Relaxed point defects in SbTe2F6 (P-1)

Each is one defect in a periodic cell, named by the atoms that it adds and removes. Nearby atoms may have rearranged, and its site needn't be the most stable one. Unless it was free, the lattice is the bulk crystal's, which may come from another functional.

One Te vacancy (F36Sb6Te11, charge -2), loosely relaxed in r2SCAN+rVV10:
53
Lattice="-0.1787 5.6381 -7.9338 7.0544 7.8384 0.0505 9.0361 -7.78 0.03" pbc="T T T"
F 10.059 4.164 -7.462
F 4.664 4.27 -7.493
F 6.414 11.973 -7.455
F 2.574 8.146 -7.36
F 7.906 8.13 -7.429
F 6.347 0.242 -7.182
F 3.993 1.378 -6.67
F 1.842 5.663 -6.671
F 7.062 5.711 -6.662
Sb 6.283 7.452 -6.739
F 5.599 9.213 -6.694
Sb 10.046 -0.399 -6.602
F 9.245 1.31 -6.554
Sb 11.71 7.439 -6.566
F 12.404 5.69 -6.386
F 4.696 6.778 -5.968
F 10.028 6.859 -5.922
F 8.511 -1.193 -5.834
Te 1.314 2.973 -5.549
Te 6.717 2.976 -5.482
F 6.943 7.732 -4.961
F 10.734 -0.119 -4.849
F 5.194 -0.026 -4.813
Te 8.681 4.595 -4.512
Te 3.213 4.58 -4.429
Te 14.215 4.172 -4.331
Te 12.663 1.899 -4.008
Te 7.321 1.223 -3.503
Te 1.675 1.256 -3.502
F 8.815 -1.724 -3.034
F 5.182 5.839 -3.02
F 10.61 5.848 -3.031
Te 9.428 2.753 -2.674
Te 3.67 2.776 -2.449
Te 14.639 2.572 -2.173
F 5.772 -0.947 -2.064
F 11.159 -1.021 -2.005
F 7.44 6.804 -2.016
F 10.018 -3.439 -1.441
F 3.365 0.028 -1.354
F 6.626 4.336 -1.396
Sb 4.208 -1.681 -1.306
Sb 9.528 -1.61 -1.265
F 12.022 4.426 -1.316
F 14.113 0.012 -1.163
F 8.886 0.189 -1.225
Sb 5.872 6.069 -1.247
F 7.87 -2.191 -0.559
F 9.658 5.415 -0.576
F 13.326 -2.458 -0.513
F 5.803 1.494 -0.541
F 9.546 -6.36 -0.406
F 11.372 1.502 -0.423

One Te vacancy (F36Sb6Te11, charge -1, atomic moments summing to 0.6 μB), loosely relaxed in r2SCAN+rVV10:
53
Lattice="-0.1787 5.6381 -7.9338 7.0544 7.8384 0.0505 9.0361 -7.78 0.03" pbc="T T T"
F 10.018 4.176 -7.451
F 4.681 4.252 -7.512
F 6.405 11.969 -7.474
F 7.901 8.136 -7.417
F 2.573 8.166 -7.356
F 6.335 0.275 -7.222
F 3.978 1.39 -6.657
Sb 6.279 7.445 -6.738
F 5.576 9.202 -6.692
Sb 10.054 -0.381 -6.582
F 1.845 5.677 -6.65
F 7.065 5.708 -6.64
Sb 11.712 7.455 -6.566
F 9.227 1.318 -6.536
F 12.429 5.716 -6.373
F 4.692 6.773 -5.963
F 10.047 6.868 -5.879
F 8.52 -1.179 -5.81
Te 1.303 2.99 -5.547
Te 6.704 2.982 -5.455
F 6.924 7.749 -4.955
F 10.76 -0.084 -4.84
F 5.229 0.013 -4.825
Te 8.688 4.578 -4.533
Te 14.293 4.192 -4.352
Te 3.256 4.546 -4.449
Te 12.831 1.885 -3.996
Te 7.305 1.214 -3.502
Te 1.642 1.256 -3.474
F 8.778 -1.731 -3.029
F 5.182 5.835 -3.047
F 10.595 5.821 -3.041
Te 9.332 2.786 -2.614
Te 3.636 2.764 -2.416
Te 14.725 2.576 -2.167
F 5.771 -0.962 -2.096
F 11.134 -1.061 -2.009
F 7.447 6.782 -2.041
F 9.979 -3.452 -1.438
F 3.363 0.006 -1.369
F 6.607 4.324 -1.416
F 12.043 4.41 -1.35
Sb 4.215 -1.7 -1.323
Sb 9.498 -1.615 -1.257
Sb 5.869 6.065 -1.27
F 14.142 0.027 -1.213
F 8.854 0.184 -1.24
F 9.674 5.388 -0.577
F 13.315 -2.44 -0.54
F 7.845 -2.212 -0.546
F 5.809 1.482 -0.543
F 9.548 -6.345 -0.39
F 11.348 1.504 -0.412

One F vacancy (F35Sb6Te12, charge +1), loosely relaxed in r2SCAN+rVV10:
53
Lattice="-0.1787 5.6381 -7.9338 7.0544 7.8384 0.0505 9.0361 -7.78 0.03" pbc="T T T"
F 2.416 7.93 -7.708
F 6.288 0.274 -7.545
F 4.722 4.192 -7.399
F 10.023 4.24 -7.44
F 6.369 12.372 -7.418
F 8.005 8.083 -7.317
Sb 9.866 -0.474 -6.887
F 12.555 5.647 -6.782
Sb 11.76 7.382 -6.737
F 4.026 1.301 -6.604
F 7.112 5.649 -6.598
Sb 6.385 7.41 -6.592
F 5.731 9.183 -6.43
F 1.7 5.792 -6.256
F 8.281 -0.891 -5.972
F 10.23 6.677 -5.883
F 4.776 6.775 -5.817
F 10.02 0.986 -5.696
Te 6.903 2.784 -5.579
Te 12.075 3.06 -5.591
Te 1.541 2.775 -5.46
F 5.51 -0.238 -5.053
F 7.135 7.626 -4.836
Te 13.95 4.611 -4.471
Te 3.424 4.426 -4.416
Te 8.564 4.565 -4.392
Te 12.411 1.263 -3.592
Te 2.082 1.022 -3.485
Te 7.285 1.128 -3.467
F 8.826 -2.066 -2.994
F 5.358 5.63 -2.943
F 10.352 5.914 -2.832
Te 14.297 2.827 -2.479
Te 3.919 2.704 -2.402
Te 8.987 2.889 -2.325
F 11.098 -1.104 -2.079
F 5.648 -1.001 -2.041
F 7.517 6.858 -1.964
F 14.086 0.057 -1.441
F 8.759 0.019 -1.307
F 11.842 4.376 -1.296
F 10.186 -3.504 -1.186
Sb 4.125 -1.699 -1.164
Sb 9.523 -1.721 -1.236
Sb 5.928 6.175 -1.19
F 3.34 0.045 -1.109
F 6.743 4.474 -1.007
F 9.201 -6.188 -0.615
F 7.901 -2.403 -0.518
F 11.199 1.496 -0.52
F 13.37 -2.336 -0.444
F 5.86 1.543 -0.396
F 9.599 5.458 -0.313

One F vacancy (F35Sb6Te12, charge -1), loosely relaxed in r2SCAN+rVV10:
53
Lattice="-0.1787 5.6381 -7.9338 7.0544 7.8384 0.0505 9.0361 -7.78 0.03" pbc="T T T"
F 2.741 8.005 -7.454
F 4.639 4.216 -7.391
F 10.077 4.312 -7.402
F 7.979 8.098 -7.434
F 6.361 11.989 -7.382
F 6.452 0.542 -7.083
F 7.115 5.638 -6.765
Sb 10.158 -0.432 -6.695
F 1.835 5.58 -6.684
Sb 6.372 7.39 -6.724
Sb 11.653 7.411 -6.714
F 9.528 1.353 -6.581
F 5.689 9.15 -6.582
F 12.61 5.495 -6.402
F 4.141 1.459 -6.193
F 8.585 -1.075 -5.875
F 4.808 6.715 -5.907
Te 6.773 2.655 -5.774
F 10.078 6.83 -5.572
Te 1.415 2.772 -5.469
Te 12.141 2.96 -5.437
F 7.113 7.617 -4.968
F 5.407 -0.362 -4.925
F 10.909 -0.18 -4.944
Te 8.385 4.499 -4.549
Te 3.191 4.51 -4.425
Te 13.814 4.745 -4.395
Te 7.211 1.003 -3.695
Te 2.111 0.987 -3.577
Te 12.791 1.228 -3.447
F 8.897 -1.853 -2.978
F 5.053 5.917 -2.928
F 10.39 5.709 -2.825
Te 8.913 2.793 -2.553
Te 3.787 2.758 -2.451
Te 14.481 3.009 -2.37
F 5.68 -1.199 -1.996
F 11.196 -0.905 -1.97
F 7.384 6.773 -1.991
F 10.298 -3.355 -1.31
F 3.391 -0.021 -1.273
F 6.449 4.359 -1.32
Sb 4.091 -1.794 -1.156
Sb 9.607 -1.597 -1.217
F 8.853 0.151 -1.241
Sb 5.804 6.135 -1.171
F 14.124 0.116 -1.126
F 11.8 4.266 -1.105
F 9.628 -6.322 -0.487
F 7.983 -2.301 -0.537
F 5.847 1.51 -0.523
F 13.227 -2.347 -0.439
F 9.53 5.433 -0.329

One interstitial Sb atom (F36Sb7Te12, charge +1), loosely relaxed in r2SCAN+rVV10:
55
Lattice="-0.1787 5.6381 -7.9338 7.0544 7.8384 0.0505 9.0361 -7.78 0.03" pbc="T T T"
F 2.807 8.627 -7.788
F 6.637 0.147 -7.453
Sb 10.261 -0.252 -7.414
F 6.105 11.93 -7.356
F 4.793 4.285 -7.313
F 10.051 4.309 -7.309
F 7.969 8.083 -7.267
F 12.556 5.618 -6.722
Sb 12.015 7.439 -6.71
F 9.55 1.329 -6.569
F 4.5 1.435 -6.604
Sb 6.319 7.412 -6.597
F 5.676 9.186 -6.561
F 7.062 5.664 -6.482
F 1.478 4.969 -6.432
F 4.667 6.794 -5.896
F 10.376 6.931 -5.905
F 8.431 -1.215 -5.72
Te 1.889 2.362 -5.63
Te 12.047 2.793 -5.636
Te 7.084 2.876 -5.519
F 5.689 -0.236 -4.989
F 7.001 7.693 -4.825
Sb 9.62 -2.368 -4.697
F 10.754 -0.761 -4.7
Te 3.726 4.103 -4.605
Te 8.664 4.677 -4.307
Te 13.409 4.653 -4.256
Te 12.675 1.039 -3.674
Te 2.167 0.849 -3.46
Te 7.422 1.26 -3.411
F 5.185 5.935 -3.051
F 8.461 -1.433 -2.783
F 10.48 5.987 -2.76
Te 4.016 2.527 -2.448
Te 14.238 2.834 -2.441
Te 9.088 3.021 -2.23
F 5.691 -0.828 -1.959
F 10.869 -0.595 -1.975
F 7.46 6.671 -1.805
F 10.129 -3.057 -1.585
F 4.991 -3.34 -1.259
F 14.199 0.15 -1.281
F 6.284 4.294 -1.337
F 9.54 -5.533 -1.152
Sb 5.742 6.113 -1.221
Sb 4.226 -1.627 -1.083
Sb 9.42 -1.386 -1.068
F 3.332 0.068 -0.95
F 8.645 0.331 -0.887
F 13.055 -2.227 -0.653
F 11.436 1.677 -0.494
F 7.883 -2.238 -0.37
F 5.89 1.456 -0.418
F 9.736 5.391 -0.297

One interstitial Sb atom (F36Sb7Te12, charge +3), loosely relaxed in r2SCAN+rVV10:
55
Lattice="-0.1787 5.6381 -7.9338 7.0544 7.8384 0.0505 9.0361 -7.78 0.03" pbc="T T T"
F 4.904 4.077 -7.64
F 10.073 4.079 -7.369
F 2.733 7.972 -7.43
F 7.957 8.159 -7.437
F 6.434 11.969 -7.418
F 6.25 0.26 -7.115
F 10.857 9.173 -6.976
F 1.777 5.5 -6.813
Sb 10.185 -0.505 -6.665
Sb 6.408 7.361 -6.681
Sb 11.567 7.464 -6.652
F 5.574 9.062 -6.708
F 7.294 5.673 -6.573
F 9.503 1.233 -6.353
F 12.453 5.837 -6.09
F 9.94 6.805 -5.989
F 4.864 6.615 -5.887
F 8.518 -1.188 -5.821
Te 1.711 2.738 -5.631
Te 12.114 2.737 -5.481
Te 6.762 3.073 -5.478
F 10.844 -0.459 -4.88
F 4.924 0.19 -4.869
F 7.088 7.781 -4.937
Te 14.614 3.702 -4.765
Te 3.435 4.512 -4.45
Te 8.795 4.543 -4.433
Sb 6.973 -1.21 -4.25
Te 1.834 1.205 -3.416
Te 12.344 1.177 -3.284
Te 6.82 1.681 -3.134
F 10.703 5.867 -3.129
F 8.617 -1.619 -3.014
F 4.91 6.103 -2.888
F 5.978 -1.307 -2.295
Te 14.562 2.448 -2.327
Te 9.121 2.915 -2.293
Te 3.57 2.979 -2.237
F 11.033 -1.133 -2.03
F 7.319 6.894 -2.024
F 9.85 -3.431 -1.536
F 3.764 0.013 -1.462
F 11.926 4.256 -1.508
F 6.409 4.421 -1.484
Sb 4.271 -1.8 -1.374
Sb 5.785 6.187 -1.184
Sb 9.46 -1.625 -1.132
F 8.837 0.156 -1.139
F 14.071 0.152 -0.935
F 9.668 5.502 -0.622
F 7.807 -2.23 -0.469
F 11.414 1.212 -0.458
F 5.977 1.3 -0.49
F 9.517 -6.27 -0.398
F 13.266 -2.302 -0.325

One interstitial Te atom (F36Sb6Te13, charge +2), loosely relaxed in r2SCAN+rVV10:
55
Lattice="-0.1787 5.6381 -7.9338 7.0544 7.8384 0.0505 9.0361 -7.78 0.03" pbc="T T T"
F 6.203 0.198 -7.52
F 9.923 4.267 -7.45
F 8.07 7.929 -7.503
F 4.717 4.139 -7.356
F 6.286 12.062 -7.403
F 2.662 7.925 -7.322
F 5.662 8.925 -7.028
Sb 6.47 7.224 -6.772
F 12.423 5.588 -6.742
Sb 11.669 7.341 -6.69
Sb 10.048 -0.432 -6.568
F 4.046 1.303 -6.516
F 7.32 5.546 -6.544
F 1.656 5.558 -6.527
F 9.584 1.416 -6.378
F 4.917 6.626 -5.9
F 10.11 6.692 -5.854
F 8.409 -0.945 -5.764
Te 6.815 2.831 -5.573
Te 1.945 2.765 -5.469
Te 11.653 3.183 -5.473
F 7.151 7.839 -5.066
F 5.412 -0.374 -4.998
F 10.772 -0.234 -4.782
Te 15.208 2.588 -4.668
Te 8.779 4.381 -4.45
Te 13.646 4.843 -4.304
Te 3.477 4.657 -4.164
Te 12.032 1.426 -3.356
Te 2.356 1.039 -3.334
Te 6.727 1.375 -3.299
F 5.156 6.19 -3.056
F 8.805 -2.171 -3.022
F 10.554 5.696 -2.84
Te 8.919 2.778 -2.264
Te 4.032 2.863 -2.171
Te 14.023 3.048 -2.146
F 5.775 -1.273 -2.015
F 11.042 -0.976 -2.042
F 7.478 6.952 -1.966
F 6.47 4.539 -1.504
F 8.625 -0.068 -1.374
F 10.32 -3.451 -1.275
Sb 9.497 -1.748 -1.273
Sb 5.848 6.323 -1.257
F 3.499 -0.018 -1.204
F 14.15 0.303 -1.229
Sb 4.178 -1.793 -1.129
F 11.888 4.242 -1.11
F 7.916 -2.536 -0.551
F 13.253 -2.197 -0.606
F 6.032 1.065 -0.55
F 11.086 1.507 -0.464
F 9.609 5.414 -0.362
F 9.473 -6.223 -0.349

One interstitial F atom (F37Sb6Te12, charge +1), loosely relaxed in r2SCAN+rVV10:
55
Lattice="-0.1787 5.6381 -7.9338 7.0544 7.8384 0.0505 9.0361 -7.78 0.03" pbc="T T T"
F 9.944 4.257 -7.512
F 6.241 0.275 -7.419
F 4.754 4.149 -7.438
F 8.037 8.148 -7.442
F 6.315 12.108 -7.393
F 2.565 8.034 -7.297
F 7.278 5.646 -6.777
F 12.416 5.664 -6.662
Sb 6.486 7.383 -6.651
Sb 9.956 -0.435 -6.627
F 3.966 1.358 -6.568
F 1.681 5.597 -6.641
Sb 11.685 7.428 -6.641
F 9.344 1.358 -6.436
F 5.742 9.111 -6.435
F 8.346 -1.073 -5.865
F 4.947 6.631 -5.859
F 10.096 6.739 -5.881
Te 6.799 3.172 -5.572
Te 11.832 3.018 -5.532
Te 1.459 2.937 -5.358
F 5.342 -0.196 -4.929
F 7.325 7.549 -4.942
F 10.618 -0.244 -4.821
Te 8.995 4.438 -4.532
Te 3.433 4.548 -4.467
Te 13.867 4.514 -4.474
Te 2.08 1.099 -3.437
Te 12.092 1.271 -3.37
Te 6.881 1.469 -3.399
F 8.89 -2.185 -3.096
F 15.336 1.754 -3.135
F 10.758 5.824 -3.003
F 5.223 5.883 -3.002
Te 3.942 2.796 -2.4
Te 9.044 2.738 -2.347
Te 14.056 2.874 -2.231
F 11.137 -1.073 -2.079
F 5.901 -1.011 -1.992
F 7.479 6.871 -1.951
F 8.747 -0.048 -1.484
F 10.334 -3.491 -1.305
Sb 9.537 -1.773 -1.34
Sb 4.316 -1.729 -1.263
F 3.506 -0.009 -1.278
F 12.166 4.347 -1.331
F 6.614 4.437 -1.308
F 14.068 0.122 -1.247
Sb 5.875 6.191 -1.221
F 7.931 -2.509 -0.65
F 9.784 5.298 -0.59
F 13.311 -2.356 -0.511
F 5.927 1.527 -0.454
F 11.183 1.557 -0.459
F 9.455 -6.248 -0.441

One interstitial F atom (F37Sb6Te12, charge -1), loosely relaxed in r2SCAN+rVV10:
55
Lattice="-0.1787 5.6381 -7.9338 7.0544 7.8384 0.0505 9.0361 -7.78 0.03" pbc="T T T"
F 4.752 4.195 -7.493
F 10.086 4.168 -7.468
F 4.939 8.352 -7.509
F 6.327 0.259 -7.411
F 11.365 0.338 -7.43
F 8.039 8.229 -7.372
F 6.261 12.171 -7.297
F 4.003 1.32 -6.68
Sb 6.438 7.437 -6.696
Sb 11.756 7.399 -6.678
Sb 9.823 -0.4 -6.626
F 7.303 5.64 -6.593
F 1.615 5.666 -6.647
F 12.532 5.657 -6.597
F 9.106 1.345 -6.516
F 10.173 6.725 -5.911
F 6.302 9.218 -5.764
F 8.302 -1.083 -5.738
F 5.049 6.579 -5.701
Te 12.241 2.698 -5.559
Te 1.397 2.849 -5.576
Te 6.708 2.93 -5.479
F 5.372 -0.133 -4.958
F 10.636 -0.101 -4.91
F 7.427 7.334 -4.933
Te 8.498 4.652 -4.499
Te 3.212 4.507 -4.431
Te 13.892 4.483 -4.396
Te 1.853 1.095 -3.596
Te 12.66 1.054 -3.477
Te 7.168 1.294 -3.37
F 8.763 -2.042 -2.987
F 5.197 5.734 -2.859
F 10.39 5.948 -2.933
Te 3.599 2.816 -2.383
Te 14.389 2.798 -2.369
Te 9.045 2.966 -2.44
F 5.725 -1.113 -2.166
F 11.163 -1.295 -2.071
F 7.409 6.859 -1.893
F 8.981 0.07 -1.387
F 11.803 4.371 -1.353
F 10.016 -3.569 -1.264
Sb 4.163 -1.669 -1.263
Sb 9.515 -1.739 -1.244
F 3.488 0.11 -1.248
F 14.031 0.06 -1.219
F 6.661 4.439 -1.055
Sb 5.848 6.137 -1.11
F 6.478 1.066 -0.559
F 7.853 -2.247 -0.499
F 11.317 1.454 -0.496
F 9.25 -6.359 -0.392
F 13.271 -2.35 -0.378
F 9.609 5.546 -0.43

Sb in place of one Te atom (F36Sb7Te11, charge +1), loosely relaxed in r2SCAN+rVV10:
54
Lattice="-0.1787 5.6381 -7.9338 7.0544 7.8384 0.0505 9.0361 -7.78 0.03" pbc="T T T"
F 6.345 11.946 -7.478
F 6.35 0.402 -7.361
F 4.733 4.216 -7.444
F 9.897 4.262 -7.392
F 2.603 8.064 -7.4
F 7.925 8.096 -7.363
F 1.792 5.568 -6.717
Sb 10.059 -0.469 -6.645
F 3.972 1.37 -6.624
F 7.134 5.662 -6.555
F 12.603 5.769 -6.569
Sb 6.325 7.392 -6.626
Sb 11.815 7.494 -6.6
F 5.604 9.148 -6.522
F 9.394 1.301 -6.397
F 10.228 6.767 -5.872
F 8.503 -1.157 -5.825
F 4.75 6.722 -5.821
Te 1.335 2.916 -5.509
Te 11.88 2.98 -5.517
Te 6.976 3.001 -5.423
F 10.831 -0.297 -4.882
F 5.43 -0.016 -4.885
F 7.044 7.696 -4.87
Te 14.062 4.254 -4.516
Te 9.09 4.448 -4.539
Te 3.321 4.489 -4.502
Te 1.755 1.188 -3.437
Te 7.347 1.177 -3.38
Sb 11.919 1.272 -3.145
F 5.256 5.712 -3.085
F 8.744 -2.025 -2.956
F 10.56 5.961 -2.974
Te 3.733 2.751 -2.451
Te 14.246 2.702 -2.284
Te 9.343 2.75 -2.287
F 5.794 -1.002 -2.044
F 11.023 -1.042 -1.958
F 7.485 6.76 -2.049
F 6.718 4.294 -1.416
F 11.905 4.41 -1.358
F 14.086 -0.066 -1.322
F 8.696 0.021 -1.254
F 3.434 0.095 -1.265
Sb 5.914 6.014 -1.307
F 10.203 -3.468 -1.237
Sb 9.428 -1.747 -1.198
Sb 4.206 -1.645 -1.241
F 4.324 5.225 -0.64
F 7.837 -2.446 -0.451
F 9.653 5.472 -0.498
F 9.495 -6.304 -0.429
F 5.821 1.457 -0.424
F 11.378 1.516 -0.45

Sb in place of one Te atom (F36Sb7Te11, charge -1), loosely relaxed in r2SCAN+rVV10:
54
Lattice="-0.1787 5.6381 -7.9338 7.0544 7.8384 0.0505 9.0361 -7.78 0.03" pbc="T T T"
F 4.722 4.187 -7.459
F 6.257 0.247 -7.36
F 7.885 8.149 -7.363
F 6.552 11.934 -7.442
F 9.971 4.254 -7.303
F 2.655 8.102 -7.279
F 1.806 5.617 -6.687
Sb 6.288 7.386 -6.691
F 5.494 9.123 -6.673
Sb 10.05 -0.43 -6.646
F 3.999 1.38 -6.55
F 7.112 5.674 -6.612
F 12.38 5.664 -6.568
Sb 11.683 7.431 -6.598
F 9.344 1.324 -6.539
F 8.425 -1.127 -5.986
F 4.71 6.669 -5.942
F 10.069 6.826 -5.81
Sb 12.314 2.761 -5.598
Te 1.442 2.907 -5.552
Te 6.829 2.893 -5.485
F 5.337 -0.152 -4.882
F 6.925 7.729 -4.919
F 10.664 -0.234 -4.846
Te 8.774 4.46 -4.458
Te 14.172 4.42 -4.442
Te 3.288 4.541 -4.415
Te 12.658 1.117 -3.46
Te 1.712 1.257 -3.451
Te 7.215 1.19 -3.433
F 10.544 5.897 -2.974
F 8.852 -1.8 -2.911
F 5.168 5.854 -2.946
Te 9.174 2.734 -2.423
Te 3.712 2.759 -2.423
Te 14.556 2.754 -2.353
F 7.511 6.739 -2.057
F 5.786 -1.039 -2.041
F 11.147 -0.982 -1.829
F 6.595 4.306 -1.372
Sb 4.2 -1.705 -1.258
F 3.441 0.045 -1.268
F 11.911 4.363 -1.319
F 10.161 -3.397 -1.24
Sb 5.95 6.082 -1.213
Sb 9.511 -1.619 -1.134
F 8.777 0.147 -1.136
F 14.267 0.053 -1.1
F 9.659 -6.304 -0.496
F 5.848 1.436 -0.514
F 9.635 5.451 -0.497
F 13.395 -2.379 -0.395
F 7.875 -2.287 -0.448
F 11.145 1.557 -0.392

Sb in place of one F atom (F35Sb7Te12, charge +2), loosely relaxed in r2SCAN+rVV10:
54
Lattice="-0.1787 5.6381 -7.9338 7.0544 7.8384 0.0505 9.0361 -7.78 0.03" pbc="T T T"
F 4.778 3.887 -7.488
F 6.376 0.186 -7.371
F 2.741 8.084 -7.381
F 10.045 4.338 -7.284
F 8.051 8.051 -7.341
F 6.143 12.072 -7.317
F 7.208 5.565 -6.747
Sb 6.421 7.301 -6.683
Sb 10.162 -0.37 -6.62
F 12.451 5.525 -6.599
F 1.839 5.642 -6.626
Sb 11.759 7.35 -6.591
F 9.508 1.417 -6.541
F 5.723 9.055 -6.534
F 4.32 1.368 -6.202
F 4.835 6.583 -5.96
F 8.587 -0.98 -5.772
Te 6.875 2.671 -5.691
F 10.179 6.775 -5.636
Te 1.5 2.745 -5.532
Te 12.241 3.043 -5.481
F 5.572 -0.467 -4.909
F 10.937 -0.074 -4.872
F 7.117 7.504 -4.912
Te 8.533 4.496 -4.582
Te 3.202 4.507 -4.393
Te 14.046 4.687 -4.357
Te 13.079 1.131 -3.696
Te 2.002 1.025 -3.512
Te 6.967 1.128 -3.449
F 8.92 -1.628 -2.871
F 10.422 5.594 -2.886
F 4.933 6.044 -2.904
Te 3.703 2.783 -2.372
Te 14.731 2.906 -2.421
Te 8.354 3.126 -2.216
F 5.776 -1.547 -2.088
F 7.279 6.754 -1.896
F 11.152 -0.579 -1.76
Sb 11.022 1.792 -1.486
F 10.379 -3.211 -1.312
F 3.581 -0.122 -1.296
F 11.666 3.956 -1.267
Sb 4.143 -1.919 -1.23
F 14.009 0.247 -1.15
F 6.145 4.407 -1.235
Sb 9.575 -1.535 -1.097
Sb 5.635 6.235 -1.126
F 8.963 0.302 -1.041
F 7.962 -2.259 -0.459
F 6.005 1.451 -0.529
F 9.622 -6.27 -0.413
F 13.006 -2.17 -0.442
F 9.595 5.32 -0.384

Te in place of one Sb atom (F36Sb5Te13, charge +1), loosely relaxed in r2SCAN+rVV10:
54
Lattice="-0.1787 5.6381 -7.9338 7.0544 7.8384 0.0505 9.0361 -7.78 0.03" pbc="T T T"
F 6.276 11.938 -7.451
F 10.135 4.031 -7.416
F 4.712 4.199 -7.403
F 6.274 0.467 -7.22
F 7.993 8.022 -7.233
Te 10.012 -0.173 -6.795
F 1.903 5.981 -6.588
Sb 6.335 7.389 -6.573
F 10.869 9.123 -6.568
F 5.702 9.176 -6.612
F 8.581 1.667 -6.495
Sb 11.745 7.444 -6.547
F 7.047 5.634 -6.387
F 12.685 5.799 -6.448
F 8.558 -0.962 -5.934
F 10.187 6.626 -5.868
F 4.671 6.847 -5.844
Te 7.112 2.722 -5.569
Te 1.354 2.889 -5.483
Te 12.308 3.01 -5.502
F 10.498 0.244 -4.87
F 5.271 0.016 -4.811
F 6.945 7.757 -4.785
Te 14.53 4.226 -4.479
Te 8.857 4.49 -4.386
Te 3.273 4.523 -4.347
Te 1.855 1.054 -3.505
Te 7.334 1.14 -3.345
Te 12.212 1.39 -3.304
F 5.399 5.593 -3.125
F 8.634 -1.736 -2.886
F 10.516 5.86 -2.909
Te 3.889 2.607 -2.427
Te 14.418 2.64 -2.253
Te 9.321 2.754 -2.317
F 5.766 -1.064 -2.022
F 11.075 -1.135 -2.01
F 7.531 6.744 -2.001
F 9.881 -3.506 -1.413
F 14.063 -0.163 -1.373
F 3.433 0.046 -1.268
F 6.802 4.265 -1.321
F 11.89 4.348 -1.272
Sb 5.955 5.964 -1.318
Sb 4.193 -1.71 -1.196
Sb 9.468 -1.662 -1.17
F 8.912 0.159 -1.057
F 2.971 2.752 -0.7
F 4.356 5.108 -0.748
F 9.375 -6.546 -0.435
F 5.901 1.402 -0.394
F 11.434 1.437 -0.408
F 9.63 5.474 -0.407
F 7.839 -2.168 -0.33

Te in place of one Sb atom (F36Sb5Te13, charge -1), loosely relaxed in r2SCAN+rVV10:
54
Lattice="-0.1787 5.6381 -7.9338 7.0544 7.8384 0.0505 9.0361 -7.78 0.03" pbc="T T T"
F 6.262 0.266 -7.466
F 4.716 4.066 -7.406
F 10.003 4.232 -7.384
F 8.066 8.02 -7.378
F 6.371 12.074 -7.367
F 11.654 0.689 -7.338
Te 10.08 -0.457 -6.708
F 12.473 5.646 -6.673
Sb 6.431 7.373 -6.68
Sb 11.728 7.398 -6.671
F 3.999 1.321 -6.595
F 9.333 1.281 -6.552
F 7.133 5.6 -6.63
F 5.801 9.156 -6.577
F 1.949 4.947 -6.474
F 4.812 6.754 -5.923
F 8.378 -0.963 -5.818
F 10.167 6.732 -5.834
Te 6.808 2.832 -5.482
Te 12.174 2.821 -5.543
Te 1.524 2.91 -5.49
F 5.435 -0.194 -4.975
F 7.135 7.599 -4.912
F 10.764 0.04 -4.794
Te 3.264 4.541 -4.362
Te 8.566 4.553 -4.376
Te 13.886 4.578 -4.415
Te 2.001 1.126 -3.472
Te 7.393 1.083 -3.517
Te 12.648 1.12 -3.507
F 5.231 5.876 -2.953
F 8.737 -1.87 -2.935
F 10.466 5.901 -2.909
Te 9.12 2.802 -2.389
Te 14.46 2.865 -2.435
Te 3.731 2.804 -2.323
F 5.707 -1.044 -2.001
F 11.073 -0.999 -1.967
F 7.504 6.803 -1.936
F 10.144 -3.419 -1.332
F 11.907 4.335 -1.342
F 6.586 4.38 -1.26
Sb 4.148 -1.753 -1.193
Sb 9.485 -1.656 -1.185
F 8.748 0.104 -1.197
F 14.157 0.099 -1.217
Sb 5.905 6.146 -1.178
F 3.393 -0.016 -1.085
F 9.36 -6.11 -0.531
F 7.873 -2.332 -0.457
F 13.316 -2.333 -0.47
F 5.943 1.468 -0.487
F 11.171 1.496 -0.452
F 9.613 5.285 -0.499

Te in place of one Sb atom (F36Sb5Te13, charge +2, atomic moments summing to 0.6 μB), loosely relaxed in r2SCAN+rVV10:
54
Lattice="-0.1787 5.6381 -7.9338 7.0544 7.8384 0.0505 9.0361 -7.78 0.03" pbc="T T T"
F 6.355 0.243 -7.433
F 4.721 4.235 -7.41
F 10.018 4.175 -7.45
F 2.466 8.06 -7.441
F 6.32 12.072 -7.392
F 7.979 8.169 -7.316
Te 9.963 -0.427 -6.707
F 1.685 5.679 -6.743
F 4.079 1.331 -6.566
F 9.255 1.266 -6.623
F 12.552 5.642 -6.616
F 7.172 5.707 -6.557
Sb 6.372 7.441 -6.607
Sb 11.796 7.396 -6.647
F 5.635 9.183 -6.508
F 8.44 -1.086 -5.929
F 10.224 6.741 -5.822
F 4.78 6.753 -5.842
Te 1.563 2.804 -5.515
Te 6.767 3.009 -5.464
Te 12.086 3.021 -5.409
F 10.653 -0.172 -5.008
F 5.5 -0.188 -4.946
F 7.085 7.721 -4.844
Te 3.459 4.433 -4.473
Te 8.675 4.589 -4.394
Te 14.001 4.59 -4.374
Te 1.995 1.058 -3.474
Te 7.157 1.261 -3.375
Te 12.522 1.275 -3.345
F 8.867 -2.009 -3.052
F 5.21 5.812 -2.996
F 10.465 5.917 -2.893
Te 3.889 2.673 -2.409
Te 14.44 2.847 -2.354
Te 9.057 2.85 -2.312
F 11.131 -1.048 -2.061
F 5.739 -0.996 -2.036
F 7.458 6.807 -1.952
F 10.264 -3.494 -1.358
Sb 9.554 -1.73 -1.27
F 8.761 0.003 -1.318
F 14.11 0.071 -1.255
F 6.599 4.362 -1.291
F 11.921 4.393 -1.3
Sb 4.188 -1.684 -1.202
F 3.408 0.066 -1.198
Sb 5.859 6.11 -1.208
F 7.944 -2.472 -0.588
F 13.286 -2.41 -0.506
F 9.456 -6.336 -0.447
F 5.901 1.495 -0.421
F 11.263 1.49 -0.438
F 9.65 5.455 -0.39
